Relaxed surfaces of Sr3ErRhO6 (R-3c)

Miller indices refer to the conventional cell with roughly a = 9.9 Å, c = 11.4 Å. A slab's termination, or an adsorbate's site, needn't be the most stable one. Unless it was free, the lattice is the bulk crystal's, which may come from another functional.

A (11-20) slab (6 Er, 36 O, 6 Rh and 18 Sr atoms), relaxed in r2SCAN:
66
Lattice="6.7716 0 0 -0.528 9.3731 0 0 0 28.7671" pbc="T T F"
Sr 0.976 0.587 7.915
Sr 2.146 4.1 7.915
O 0.268 5.909 7.918
O 2.325 8.15 7.918
Sr 4.683 7.03 8.346
O 2.949 1.838 8.563
O 0.173 2.848 8.563
O 5.462 0.154 8.857
O 4.432 4.532 8.857
Er 4.947 2.343 9.368
Rh 6.442 4.702 9.479
Er 1.297 7.03 9.49
Rh 2.923 9.357 9.479
O 1.638 4.902 10.169
O 0.956 9.157 10.169
O 6.078 6.489 10.462
O 3.288 7.57 10.462
Sr 1.561 2.343 10.834
O 4.004 1.185 11.09
O 5.889 3.502 11.09
Sr 3.889 5.27 11.314
Sr 5.476 8.79 11.314
Sr 0.494 5.3 12.576
Sr 2.1 8.759 12.576
O 0.57 1.17 12.768
O 2.552 3.517 12.768
Sr 4.947 2.343 13.07
O 2.732 6.479 13.4
O -0.139 7.581 13.4
O 5.082 4.914 13.725
O 4.283 9.146 13.725
Rh 0 0 14.384
Er 1.561 2.343 14.404
Rh 3.122 4.687 14.384
Er 4.683 7.03 14.363
O 1.96 0.227 15.042
O 1.162 4.459 15.042
O 6.382 1.792 15.368
O 3.511 2.894 15.368
Sr 1.297 7.03 15.697
O 3.692 5.856 15.999
O 5.674 8.203 15.999
Sr 4.144 0.614 16.191
Sr 5.75 4.073 16.191
Sr 0.768 0.584 17.453
Sr 2.354 4.103 17.453
O 0.355 5.871 17.677
O 2.239 8.188 17.677
Sr 4.683 7.03 17.933
O 2.956 1.803 18.305
O 0.166 2.884 18.305
O 5.288 0.216 18.598
O 4.606 4.471 18.598
Rh 3.32 0.016 19.288
Er 4.947 2.343 19.278
Rh -0.198 4.671 19.288
Er 1.297 7.03 19.4
O 1.812 4.841 19.91
O 0.782 9.219 19.91
O 6.07 6.525 20.205
O 3.295 7.535 20.205
Sr 1.561 2.343 20.421
O 3.918 1.223 20.849
O 5.975 3.464 20.849
Sr 4.098 5.273 20.852
Sr 5.267 8.786 20.852

A (12-32) slab (8 Er, 48 O, 8 Rh and 24 Sr atoms), relaxed in r2SCAN:
88
Lattice="9.3879 0 0 -0.3809 11.8741 0 0 0 26.6111" pbc="T T F"
Er 6.45 6.981 7.795
O 7.256 8.968 7.94
O 8.392 6.182 7.969
O 4.637 5.966 8.168
Sr 8.953 10.661 8.233
Sr 1.413 5.821 8.4
O 0.97 8.551 8.422
O 0.464 3.585 8.848
O 6.993 2.733 8.945
Sr 4.839 3.71 8.859
Rh 8.706 1.81 9.189
Rh 8.58 7.849 9.192
O 1.22 0.686 9.416
O 7.709 0.063 9.628
Sr 3.07 11.638 9.739
O 6.759 7.156 9.938
O 3.68 9.168 9.987
Sr 6.181 9.776 10.005
Sr 8.025 4.755 10.072
Er 1.681 2.695 10.362
O 2.81 4.678 10.362
O 3.839 2.015 10.491
O 0.404 6.776 10.499
Er 1.527 8.714 10.521
O 8.765 9.426 10.513
Sr 4.467 6.675 10.69
O 8.981 2.208 11.097
O 5.723 4.355 11.057
Sr 6.381 1.616 11.177
O 4.826 11.369 11.612
Sr 9.009 11.576 11.64
O 1.946 10.633 11.673
Rh 3.921 3.674 11.815
Rh 3.75 9.652 11.999
Sr 7.874 7.699 12.323
O 2.625 7.933 12.337
O 5.574 8.71 12.304
Sr 1.488 5.687 12.493
O 2.104 3.018 12.576
O 8.321 5.019 12.599
Sr 3.35 0.725 13.091
O 4.039 5.311 13.066
Er 6.186 4.619 13.198
O 7.515 0.668 13.325
O 5.043 2.694 13.286
Er 5.992 10.616 13.413
Sr 9.208 2.636 13.52
O 8.138 9.924 13.545
O 1.066 0.344 14.035
O 3.856 10.216 14.012
Sr 1.301 9.548 14.118
O 6.603 6.525 14.307
O 0.164 7.302 14.274
Sr 4.303 7.536 14.288
Rh 8.428 5.583 14.612
Rh 8.257 11.562 14.796
O 0.844 4.602 14.938
Sr 3.168 3.659 14.971
O 7.352 3.866 15
Sr 6.178 1.746 15.434
O 3.577 1.154 15.514
O 6.454 10.88 15.554
Sr 7.71 8.56 15.921
O 8.719 1.346 16.12
O 3.412 5.809 16.098
Er 1.263 6.521 16.09
O 2.386 8.459 16.112
Er 1.489 0.666 16.249
O -0.02 10.557 16.249
Sr 4.152 10.48 16.539
Sr 5.996 5.459 16.606
O 8.497 6.067 16.624
O 5.419 8.079 16.673
Sr 9.108 3.598 16.872
O 4.849 3.298 16.983
O 1.951 2.675 17.195
Rh 3.852 1.551 17.422
Rh 3.597 7.386 17.419
O 5.565 0.628 17.666
Sr 7.338 11.525 17.752
O 2.325 11.65 17.763
O 1.819 6.684 18.189
Sr 1.377 9.414 18.211
Sr 3.224 4.575 18.378
O 7.541 9.269 18.444
O 3.786 9.053 18.642
O 4.921 6.268 18.671
Er 5.728 8.254 18.817

A (21-34) slab (10 Er, 60 O, 10 Rh and 30 Sr atoms), relaxed in r2SCAN:
110
Lattice="6.7716 0 0 0.528 21.6562 0 0 0 27.0895" pbc="T T F"
O 4.96 1.256 8.074
O 0.488 7.812 8.555
Sr 0.355 1.693 8.694
Sr 1.425 19.653 8.881
O 2.247 0.054 9.103
Sr 3.728 3.057 9.075
O 2.328 17.477 9.078
Er 4.889 21.246 9.238
O 1.527 4.059 9.261
Er 1.309 9.678 9.294
O 6.892 11.372 9.291
Rh 6.365 4.922 9.369
O 4.483 5.466 9.411
Rh 3.136 15.692 9.405
Sr 2.275 6.619 9.54
O 3.416 9.036 9.498
O 5.876 19.261 9.546
O 3.569 13.664 9.757
Sr 4.597 11.423 9.86
O 4.939 16.123 10.002
Sr 5.481 7.83 10.141
O 6.286 0.142 10.338
O 5.916 3.271 10.412
Sr 1.233 13.053 10.702
Sr 7.092 16.979 10.657
O 0.186 5.731 11.053
Sr 3.839 18.173 11.068
O 0.964 8.663 11.182
O 2.414 11.026 11.176
O 2.539 15.673 11.255
O 1.6 19.364 11.315
Er 1.131 3.745 11.434
Rh 6.416 20.087 11.391
O 4.505 20.821 11.443
O 3.039 2.605 11.487
Rh 2.954 9.119 11.539
Er 4.615 14.514 11.473
Sr 1.774 0.166 11.622
O 5.631 12.578 11.82
O 3.497 7.114 11.867
Sr 4.472 4.913 12.045
O 4.903 9.606 11.998
Sr 5.174 1.365 12.241
O 6.579 15.199 12.328
O 6.023 18.367 12.518
Sr 0.298 10.518 12.746
O 0.636 2.25 13.008
Sr 1.137 7.031 13.062
O 2.097 4.687 13.184
O 6.951 20.963 13.205
Sr 3.696 11.666 13.373
O 1.44 12.836 13.414
Rh 2.594 2.715 13.545
Rh 6.244 13.543 13.545
O 3.145 17.881 13.495
Er 1.198 18.962 13.491
Er 4.517 8.124 13.598
O 2.57 9.204 13.594
O 4.275 14.25 13.676
Sr 2.02 15.419 13.716
O 3.09 0.743 13.906
O 5.537 6.122 13.885
Sr 4.578 20.054 14.028
O 4.551 3.179 14.081
Sr 5.418 16.568 14.343
O 6.464 8.718 14.571
Sr 6.785 4.064 14.848
O 5.908 11.886 14.762
Sr 0.716 0.516 15.044
O 0.813 17.48 15.091
O 2.218 19.971 15.223
O 6.856 14.507 15.27
Sr 3.413 5.263 15.468
O 2.149 2.824 15.603
O 1.21 6.264 15.646
Er 1.1 12.571 15.616
Rh 2.761 17.967 15.551
Er 4.057 1.684 15.655
Rh 6.071 6.998 15.699
O 4.115 7.722 15.775
O 3.177 11.412 15.835
O 3.302 16.06 15.914
O 4.752 18.423 15.907
Sr 1.876 8.913 16.021
O 5.529 21.354 16.037
Sr 5.395 10.106 16.433
Sr 4.482 14.033 16.388
O 6.043 2.158 16.678
O 5.673 5.287 16.752
Sr 7.006 19.256 16.948
O 0.777 10.962 17.087
Sr 1.118 15.662 17.229
O 2.147 13.422 17.332
O 6.611 7.824 17.543
Sr 3.441 20.467 17.549
O 2.299 18.049 17.592
Rh 5.594 0.508 17.72
Rh 2.58 11.394 17.684
O 1.233 21.62 17.679
O 3.661 1.37 17.828
O 5.595 15.713 17.799
Er 4.407 17.407 17.796
Er 0.826 5.839 17.851
Sr 1.46 2.372 18.014
O 2.94 5.375 17.987
O 3.388 9.609 18.011
Sr 4.29 7.432 18.208
Sr 4.833 3.736 18.395
O 5.227 19.273 18.535
O 0.228 4.173 19.015

A (10-11) slab (4 Er, 24 O, 4 Rh and 12 Sr atoms), relaxed in r2SCAN with the first 16 atoms held:
44
Lattice="6.7716 0 0 -0.264 6.7664 0 0 0 28.3192" pbc="T T F"
Rh 2.858 2.971 11.888
O 0.897 2.339 12.172
O 2.471 4.919 12.508
Sr 5.47 1.247 12.695
O 6.366 5.677 13.297
Sr 2.084 0.327 13.578
Er 4.419 4.594 13.578
O 3.413 2.606 13.858
Sr 1.033 3.675 14.461
O 4.019 6.528 14.648
O 0.027 1.435 14.983
Rh 5.98 6.217 15.268
O 5.424 4.233 15.553
O 1.169 5.907 15.888
Sr 4.419 1.994 16.075
O 2.038 3.062 16.678
Sr 0.954 4.028 7.944
O 4.527 0.267 8.145
O 0.15 1.853 8.439
Rh 6.053 6.612 8.647
O 5.621 4.63 8.868
Sr 4.69 2.376 9.317
O 1.294 6.072 9.261
O 2.335 3.317 9.875
Sr 3.578 5.628 10.081
Er 1.347 1.296 10.163
O 6.173 0.22 10.579
Sr 0.23 4.677 11.121
O 3.28 1.031 11.325
O 4.829 3.577 11.659
Er 1.027 1.067 16.898
Sr 3.391 5.333 16.907
O 5.597 6.761 17.232
Sr 0.009 4.422 17.94
O 2.968 0.758 18.038
O 4.576 3.311 18.378
Rh 2.609 2.666 18.667
O 0.666 1.956 18.947
Sr 5.216 0.944 19.323
O 2.383 4.754 19.322
O 5.792 5.554 20.119
Sr 1.755 0.154 20.224
Er 4.178 4.155 20.295
O 3.36 2.107 20.552

A (22-43) slab (10 Er, 60 O, 10 Rh and 30 Sr atoms), relaxed in r2SCAN with the first 40 atoms held:
110
Lattice="9.3879 0 0 4.3131 16.1276 0 0 0 25.1187" pbc="T T F"
Sr 9.765 3.392 10.746
Sr 6.565 13.563 10.746
Rh 4.504 1.417 10.769
Sr 6.755 5.399 10.792
O 9.319 6.081 10.786
O 4.001 12.881 10.752
Sr 12.943 15.57 10.792
O 6.319 0.413 10.919
O 7.681 15.806 10.888
O 10.143 10.478 10.992
O 6.128 8.031 11.125
Sr 4.881 10.398 11.235
Er 11.259 12.405 11.281
O 9.129 13.116 11.261
Rh 4.313 7.265 11.792
O 8.885 1.415 12.323
Er 6.755 2.126 12.304
Sr 3.745 4.133 12.35
O 2.498 6.5 12.459
O 7.871 4.053 12.592
O 11.696 14.118 12.665
O 5.258 14.852 12.696
Sr 2.061 0.968 12.838
O 4.625 1.65 12.832
O 8.695 8.45 12.798
Sr 11.259 9.131 12.792
Sr 8.249 11.138 12.838
Rh 4.123 13.114 12.815
Sr 9.384 15.089 12.792
O 12.375 11.375 12.934
O 5.449 6.047 13.038
O 5.938 12.109 12.965
O 1.434 3.6 13.171
Sr 9.575 5.967 13.281
Er 6.565 7.974 13.327
O 4.435 8.685 13.307
Rh 9.007 2.834 13.838
Er 6.374 13.822 14.35
O 8.504 13.111 14.369
Sr 12.752 15.829 14.396
O 11.368 15.94 7.475
Rh 13.135 15.887 8.003
Er 6.996 11.166 8.182
O 8.866 10.252 8.301
O 4.901 10.572 8.374
Sr 3.834 12.855 8.404
O 7.865 13.05 8.6
O 4.308 1.26 8.661
Sr 6.962 2.048 8.725
O 7.363 6.838 8.744
Sr 11.193 9.769 8.749
O 10.271 7.608 8.777
Sr 3.708 3.798 8.932
Rh 9.098 5.829 8.86
Sr 5.248 7.843 8.889
O 5.347 14.914 8.903
O 1.59 4.804 9.045
Sr 9.609 14.833 8.976
O 8.05 4.132 9.059
O 10.937 12.471 9.081
Er 2.266 0.604 9.238
O 9.517 1.213 9.2
Rh 9.052 11.748 9.739
O 4.227 5.871 10.16
Er 2.071 6.57 10.222
Sr 8.442 8.552 10.248
O 7.201 11.006 10.322
O 3.263 8.529 10.461
O 2.657 2.343 10.614
O 5.575 3.158 10.637
O 7.209 2.021 14.468
O 7.469 15.772 14.612
O 7.017 9.68 14.679
O 10.02 10.379 14.701
O 4.023 4.01 14.824
Sr 6.58 4.778 14.907
Sr 3.521 6.743 14.939
Rh 8.842 8.697 14.871
Sr 4.672 10.631 14.872
Sr 11.063 12.663 14.886
O 4.245 13.381 14.864
O 7.72 6.964 14.996
O 10.618 7.698 14.966
O 0.698 1.591 15.119
O 10.443 15.262 15.241
Sr 4.878 1.535 15.384
Er 1.859 3.539 15.406
O 9.094 4.24 15.429
Rh 8.592 14.532 15.867
O 3.773 8.714 16.199
Er 11.224 9.534 16.398
Sr 8.116 11.41 16.512
O 6.72 13.885 16.525
O 2.34 5.263 16.628
O 5.201 5.948 16.644
O 12.157 11.401 16.569
Sr 9.569 6.393 16.695
Sr 8.087 2.258 16.751
O 3.056 2.507 16.844
Rh 4.211 4.274 16.77
Sr 2.069 0.274 16.88
O 5.919 3.273 16.869
Sr 6.077 8.448 16.911
O 9.057 8.889 16.954
O 9.754 13.276 17.005
O 5.926 10.856 17.134
O 12.668 15.997 17.198
Sr 4.631 12.732 17.31
O 8.793 16.014 17.287
Er 10.704 15.133 17.384

A (11-23) slab (8 Er, 48 O, 8 Rh and 24 Sr atoms), relaxed in r2SCAN with the first 31 atoms held:
88
Lattice="6.7716 0 0 0.264 15.3738 0 0 0 26.9807" pbc="T T F"
Er 4.419 1.077 11.453
O 2.302 12.995 11.58
O 0.897 10.536 11.776
O 5.857 4.964 12.123
O 5.688 14.542 12.075
Rh 2.858 11.088 12.197
O 6.366 1.838 12.271
O 6.799 7.634 12.318
O 4.819 11.639 12.618
O 3.413 9.181 12.814
Er 1.033 5.725 12.941
O 2.98 4.63 13.165
Sr 4.419 6.939 13.329
Sr 0.246 12.618 13.329
Rh 5.98 0.362 13.685
O 4.019 1.056 13.662
Sr 1.82 2.266 13.651
Sr 3.632 13.833 13.718
O 1.433 15.043 13.707
Sr 5.206 3.48 14.04
Sr 1.033 9.159 14.04
O 2.471 11.469 14.205
Er 4.419 10.374 14.429
O 2.038 6.918 14.556
O 0.633 4.459 14.752
O 5.424 8.465 15.051
O 5.857 14.26 15.098
Rh 2.594 5.011 15.173
O 6.366 11.135 15.247
O 6.535 1.557 15.294
O 4.555 5.562 15.593
O 4.616 13.371 7.629
Rh 6.502 12.772 7.764
Sr 3.735 10.777 7.887
O 1.762 12.087 7.872
Sr 2.41 14.4 7.856
O 3.052 8.028 8.065
Sr 5.515 0.401 8.31
Sr 1.431 6.004 8.312
Er 4.887 7.191 8.596
O 2.271 3.784 8.711
O 0.915 1.234 8.776
O 5.845 5.313 8.998
Rh 2.763 1.946 9.225
O 5.942 11.205 9.231
O 6.724 7.978 9.347
O 0.284 13.844 9.37
O 4.769 2.382 9.707
O 3.68 15.313 9.778
Er 1.192 11.813 9.957
Sr 0.19 3.322 10.179
O 3.168 10.698 10.166
Sr 4.634 13.039 10.41
O 4.344 7.129 10.633
Sr 2.115 8.416 10.631
Sr 3.697 4.527 10.719
O 1.503 5.831 10.736
Rh 6.314 6.455 10.72
Sr 5.484 9.6 11.101
Sr 1.301 15.263 11.14
O 2.449 2.106 11.173
O 3.175 3.135 15.722
Er 0.991 15.059 15.932
O 2.936 13.96 16.163
Sr 4.058 0.939 16.346
Sr 6.749 6.511 16.341
Rh 5.938 9.649 16.642
O 4 10.362 16.614
O 1.101 8.938 16.71
Sr 1.758 11.548 16.724
Sr 3.36 7.683 16.914
Sr 0.769 3.201 17.087
Sr 5.263 12.786 17.112
O 2.313 5.361 17.156
Er 4.31 4.23 17.458
O 1.642 0.808 17.626
O 0.651 13.784 17.708
O 5.259 2.289 17.911
O 6.122 4.979 17.941
O 5.52 8.182 18.001
Rh 2.656 14.242 18.098
O 6.514 10.795 18.309
O 4.503 14.806 18.378
O 3.161 12.427 18.602
Er 0.637 8.908 18.798
Sr 6.216 0.43 18.999
Sr 4.153 10.297 19.114
O 2.611 8.628 19.209

A (01-11) slab (10 Er, 60 O, 10 Rh and 30 Sr atoms), relaxed in r2SCAN with the first 44 atoms held:
110
Lattice="9.7614 0 0 -4.8807 14.0819 0 0 0 27.311" pbc="T T F"
O 3.252 11.287 11.5
Sr 7.959 2.244 11.61
O -0.975 8.774 11.721
O -0.653 13.466 11.723
Er 0 6.755 11.853
Sr 3.606 6.755 11.853
O 9.108 0.044 11.984
O -0.975 4.737 11.986
Sr -1.803 11.266 12.097
O 3.252 2.223 12.207
Rh 4.881 12.2 12.417
O 1.628 8.094 12.627
Sr 1.803 13.133 12.737
O 5.856 5.581 12.848
O 5.534 10.273 12.85
Sr 1.275 3.562 12.98
Er 4.881 3.562 12.98
O 5.856 1.544 13.112
O 0.653 10.933 13.11
Sr 6.684 8.073 13.224
O -3.252 13.113 13.334
Rh 0 9.007 13.544
O 3.252 4.901 13.753
Sr 3.078 9.941 13.863
O 8.787 2.388 13.975
O -0.653 7.081 13.977
Er 0 0.37 14.107
Sr 3.606 0.37 14.107
O 4.227 7.741 14.237
O 3.906 12.433 14.239
Sr 7.959 4.881 14.351
O -1.628 9.92 14.461
Rh 4.881 5.814 14.671
O 1.628 1.709 14.88
Sr 1.803 6.748 14.99
O 5.534 3.888 15.104
O 0.975 13.277 15.102
Sr -3.606 11.259 15.234
Er 0 11.259 15.234
O 0.653 4.548 15.364
O 0.975 9.24 15.366
Sr 6.684 1.688 15.478
O 6.509 6.727 15.588
Rh 0 2.621 15.797
O 8.081 1.047 7.884
Er 0.024 2.109 8.441
O 1.157 4.124 8.402
Sr -3.224 11.942 8.415
Sr 6.282 2.166 8.605
O 0.947 0.165 8.72
O 5.728 9.637 8.721
Sr 1.806 6.387 8.78
Rh 4.873 7.718 9.078
O 1.59 11.897 9.161
O 8.161 3.532 9.346
O 4.022 1.124 9.394
O 4.226 5.84 9.351
Sr -1.835 8.761 9.484
Sr 3.475 13.273 9.509
O -1.242 11.23 9.599
Er -0.02 13.084 9.622
O -0.593 6.556 9.709
Sr 3.082 3.458 9.898
O 3.199 8.507 9.915
Rh 0.018 4.479 10.137
O 6.489 0.442 10.435
Sr 6.736 5.33 10.457
O 0.617 2.581 10.599
O -3.952 11.947 10.622
Er 4.834 9.973 10.7
Sr 1.357 10.083 10.665
O 5.914 7.883 10.783
O 5.527 3.248 10.856
Sr 1.778 0.374 10.966
O 1.667 5.419 11.055
Rh 4.882 1.317 11.286
O -1.639 12.553 16.048
Sr 3.111 3.52 16.129
O 9.118 0.689 16.224
O 3.873 10.145 16.303
Er 4.851 7.997 16.407
Sr -1.356 8.074 16.383
O 4.239 1.346 16.495
O 3.853 6.042 16.459
Sr 3.022 12.696 16.612
O 8.161 3.515 16.712
Rh 0.006 13.534 16.938
O 6.432 9.501 17.101
Sr 1.843 0.339 17.237
O 0.74 11.593 17.309
O 0.979 6.959 17.382
O 0.922 2.713 17.629
Sr 6.246 4.725 17.646
Er 0.079 4.762 17.557
O 6.494 0.42 17.719
Sr 1.735 9.402 17.675
O 5.543 12.125 17.756
Rh 4.875 10.283 17.983
O -1.53 6.192 18.116
O 4.013 3.762 18.34
O 3.962 8.378 18.36
Sr -1.543 11.369 18.405
Sr 8.38 1.737 18.515
Er 4.869 1.788 18.648
O -0.523 9.086 18.656
O -1.085 13.816 18.689
Sr 3.075 5.963 18.825
Rh -0.123 7.18 18.988
O 6.575 2.873 19.181
O 0.793 5.466 19.496

A (02-21) slab (12 Er, 72 O, 12 Rh and 36 Sr atoms), relaxed in r2SCAN:
132
Lattice="9.3879 0 0 -0.7618 16.677 0 0 0 27.3607" pbc="T T F"
Sr 9.085 3.922 7.576
O 1.486 2.068 7.825
Sr 4.109 11.426 7.914
Rh 0.252 0.75 7.987
O 7.707 0.89 8.115
O 1.376 5.434 8.071
O 5.647 13.46 8.176
O 2.518 9.531 8.388
O 7.634 5.456 8.684
Er 2.342 7.349 8.72
Er 6.512 15.353 8.68
O 5.824 10.087 8.839
O 2.631 13.616 8.834
Sr 5.502 1.736 8.879
Sr 0.352 10.178 8.958
O 8.636 15.953 9.25
O 4.527 16.052 9.161
O 0.177 7.809 9.251
Sr 6.744 7.923 9.514
Sr 2.493 3.811 9.636
O 4.26 7.33 9.565
Rh 0.047 5.829 9.684
Sr 1.977 15.941 9.662
Rh 4.392 14.031 9.759
O 4.98 4.013 9.865
Sr 6.809 11.954 9.852
O -0.084 12.524 10.092
O -0.108 3.743 10.155
Er 7.106 4.404 10.526
O 4.254 12.106 10.454
O 3.677 1.465 10.62
O 1.805 6.162 10.678
Sr 3.983 9.579 10.66
Er 2.069 12.659 10.707
O 6.24 14.519 10.681
Sr 8.946 1.313 10.85
O 8.114 9.883 10.856
O 6.689 2.15 10.992
O 1.603 10.526 11.155
O 8.24 6.127 11.341
O 3.187 14.527 11.399
Rh 4.858 2.93 11.597
Sr 4.115 6.171 11.608
Sr 8.475 14.452 11.696
Sr 0.542 8.188 11.761
Rh -0.177 11.347 11.797
Sr 4.902 16.462 11.789
O 0.704 16.44 11.941
O 5.85 8.135 12.004
O 3.042 3.742 12.189
O 7.389 12.155 12.434
O 5.984 4.396 12.526
Er 2.625 1.577 12.603
Sr 0.737 4.709 12.623
O 2.882 8.274 12.732
Er 6.948 9.936 12.73
O 0.978 12.812 12.708
Sr 5.084 13.005 12.785
O 7.165 16.615 12.794
O 0.505 2.208 13.036
O 4.823 10.56 13.104
O 4.732 1.763 13.344
O -0.301 10.14 13.466
Sr 7.111 6.449 13.576
Rh 0.381 0.232 13.68
Sr 7.281 2.384 13.71
Rh 4.694 8.57 13.68
Sr 2.107 14.757 13.65
Sr 2.277 10.692 13.785
O 0.301 7 13.894
O 4.656 15.378 14.017
O 4.564 6.581 14.256
O -0.505 14.933 14.324
O 2.223 0.525 14.567
Sr 4.304 4.136 14.576
Er 2.44 7.204 14.631
O 6.506 8.867 14.629
O 8.41 4.329 14.653
Sr 8.651 12.432 14.738
O 3.404 12.745 14.834
Er 6.763 15.564 14.757
O 1.999 4.986 14.927
O 6.346 13.398 15.171
O 8.684 0.7 15.419
O 3.538 9.006 15.356
Sr 4.486 0.678 15.571
Rh 0.177 5.793 15.564
Sr 8.846 8.953 15.6
Sr 0.913 2.689 15.665
Sr 5.273 10.969 15.753
Rh 4.53 14.211 15.764
O 6.201 2.613 15.962
O 1.148 11.013 16.019
O 7.785 6.615 16.206
O 2.699 14.991 16.369
O 1.274 7.258 16.504
Sr 0.442 15.828 16.511
O 3.148 2.622 16.679
Er 7.318 4.481 16.653
Sr 5.405 7.562 16.701
O 7.583 10.978 16.682
O 5.711 15.676 16.74
Er 2.282 12.737 16.835
O 5.134 5.034 16.907
O 0.108 13.398 17.205
O 0.084 4.616 17.269
Sr 2.579 5.186 17.509
O 4.408 13.128 17.496
Rh 4.996 3.11 17.602
Sr 7.411 1.2 17.699
Rh -0.047 11.311 17.676
Sr 6.895 13.33 17.725
Sr 2.644 9.217 17.847
O 5.128 9.811 17.796
O 0.752 1.187 18.111
O -0.177 9.331 18.11
O 4.861 1.089 18.2
Sr 9.036 6.962 18.403
O 6.756 3.524 18.527
O 3.564 7.054 18.521
Sr 3.886 15.405 18.482
Er 7.046 9.792 18.641
Er 2.876 1.787 18.681
O 1.754 11.685 18.677
O 6.87 7.61 18.973
O 3.741 3.681 19.185
O 1.681 16.25 19.246
O 8.012 11.706 19.29
Sr 5.279 5.715 19.446
Rh -0.252 16.391 19.373
O 7.902 15.072 19.536
Sr 0.303 13.219 19.784

A (01-12) slab (6 Er, 36 O, 6 Rh and 18 Sr atoms), relaxed in r2SCAN:
66
Lattice="6.7716 0 0 0 9.7614 0 0 0 29.4596" pbc="T T F"
Er 1.89 9.594 7.792
Sr 1.186 3.814 7.875
O 0.435 6.03 8.321
O 3.564 8.567 8.255
O 2.41 1.622 8.616
O 6.078 3.243 8.961
Sr 5.698 7.764 9.401
Sr 2.416 6.647 9.612
O 1.146 9.072 9.635
Rh 6.536 4.939 10.037
O 4.594 5.607 9.954
Rh 3.168 9.749 10.03
O 1.74 4.221 10.219
O 5.067 0.581 10.337
Sr 4.019 3.128 10.351
Sr 0.462 1.761 10.588
O 3.634 8.195 11.229
O 0.329 6.553 11.261
O 2.725 0.97 11.755
O 6.137 3.901 11.809
Er 4.681 0.016 12.424
Er 1.325 4.854 12.355
Sr 4.715 6.12 12.424
Sr 1.274 8.484 12.434
O 6.643 0.962 12.932
O 3.261 3.888 12.932
O 2.329 6.502 13.541
O 5.664 8.134 13.583
Sr 2.081 1.835 14.084
Sr 5.458 3.096 14.081
O 4.282 0.681 14.517
O 0.894 4.238 14.464
Rh 6.244 0 14.73
Rh 2.858 4.881 14.73
O 1.434 9.08 14.942
O 4.821 5.523 14.995
Sr 0.257 6.666 15.378
Sr 3.634 7.926 15.376
O 0.051 1.627 15.876
O 3.386 3.259 15.919
O 2.455 5.873 16.527
O 5.844 8.799 16.528
Sr 4.442 1.277 17.026
Sr 1 3.642 17.035
Er 1.035 9.746 17.035
Er 4.391 4.908 17.104
O 6.35 5.861 17.651
O 2.99 8.792 17.705
O 2.082 1.566 18.231
O 5.386 3.209 18.199
Sr 5.254 8.001 18.871
Sr 1.696 6.633 19.109
O 0.648 9.181 19.123
O 3.976 5.54 19.24
Rh 2.547 0.013 19.429
Rh 5.951 4.823 19.423
O 1.121 4.155 19.506
O 4.57 0.689 19.824
Sr 3.3 3.115 19.848
Sr 0.018 1.997 20.059
O 6.409 6.519 20.498
O 3.305 8.139 20.843
O 5.281 3.731 21.139
O 2.151 1.195 21.205
Sr 4.53 5.947 21.584
Er 3.826 0.167 21.667
